Relaxed crystal structures

HfTa2ON4 (Cmcm), relaxed in HSE06:
{"group": "Cmcm", "cell": {"a": 3.831, "b": 10.403, "c": 10.681}, "sites": [["Hf", "4c", 0, 0.1938, 0.25], ["Ta", "8f", 0, 0.1323, 0.5478], ["O", "4c", 0, 0.7647, 0.25], ["N", "8f", 0, 0.0434, 0.114], ["N", "8f", 0, 0.3068, 0.074]]}

Ti2TaO2N3 (Cmcm), relaxed in HSE06:
{"group": "Cmcm", "cell": {"a": 3.873, "b": 9.742, "c": 9.946}, "sites": [["Ta", "4c", 0, 0.1988, 0.25], ["Ti", "8f", 0, 0.1467, 0.5596], ["N", "4c", 0, 0.7608, 0.25], ["O", "8f", 0, 0.0438, 0.1172], ["N", "8f", 0, 0.307, 0.0715]]}

Ti2SnO5 (Cmcm), relaxed in HSE06:
{"group": "Cmcm", "cell": {"a": 3.771, "b": 14.38, "c": 11.003}, "sites": [["Sn", "4c", 0, 0.0043, 0.25], ["Ti", "8f", 0, 0.2135, 0.5995], ["O", "4c", 0, 0.7344, 0.25], ["O", "8f", 0, 0.9094, 0.1174], ["O", "8f", 0, 0.2657, 0.0662]]}

SrTi2O5 (Cmcm), relaxed in HSE06:
{"group": "Cmcm", "cell": {"a": 3.8, "b": 11.819, "c": 11.387}, "sites": [["Sr", "4c", 0, 0.0853, 0.25], ["Ti", "8f", 0, 0.2104, 0.5975], ["O", "4c", 0, 0.7136, 0.25], ["O", "8f", 0, 0.9286, 0.1172], ["O", "8f", 0, 0.2393, 0.0745]]}

Hf2TaO2N3 (Cmcm), relaxed in HSE06:
{"group": "Cmcm", "cell": {"a": 4.049, "b": 10.365, "c": 10.263}, "sites": [["Ta", "4c", 0, 0.1951, 0.25], ["Hf", "8f", 0, 0.1454, 0.566], ["N", "4c", 0, 0.7446, 0.25], ["O", "8f", 0, 0.0458, 0.1198], ["N", "8f", 0, 0.2998, 0.0812]]}

LuHf2O4N (Cmcm), relaxed in HSE06:
{"group": "Cmcm", "cell": {"a": 4.004, "b": 10.558, "c": 10.863}, "sites": [["Lu", "4c", 0, 0.189, 0.25], ["Hf", "8f", 0, 0.1376, 0.5705], ["N", "4c", 0, 0.785, 0.25], ["O", "8f", 0, 0.0466, 0.1086], ["O", "8f", 0, 0.3054, 0.0596]]}

Hf2NbO2N3 (Cmcm), relaxed in HSE06:
{"group": "Cmcm", "cell": {"a": 4.046, "b": 10.365, "c": 10.254}, "sites": [["Nb", "4c", 0, 0.1981, 0.25], ["Hf", "8f", 0, 0.1441, 0.5658], ["N", "4c", 0, 0.7474, 0.25], ["O", "8f", 0, 0.0464, 0.1196], ["N", "8f", 0, 0.3, 0.0811]]}

PaHf2O2N3 (Cmcm), relaxed in HSE06:
{"group": "Cmcm", "cell": {"a": 4.11, "b": 10.659, "c": 10.975}, "sites": [["Pa", "4c", 0, 0.1899, 0.25], ["Hf", "8f", 0, 0.1453, 0.5608], ["N", "4c", 0, 0.7689, 0.25], ["O", "8f", 0, 0.0419, 0.1091], ["N", "8f", 0, 0.2987, 0.0745]]}

TiTa2ON4 (Cmcm), relaxed in HSE06:
{"group": "Cmcm", "cell": {"a": 3.805, "b": 10.241, "c": 10.159}, "sites": [["Ti", "4c", 0, 0.1923, 0.25], ["Ta", "8f", 0, 0.1333, 0.5536], ["O", "4c", 0, 0.7512, 0.25], ["N", "8f", 0, 0.0458, 0.1192], ["N", "8f", 0, 0.3053, 0.0806]]}
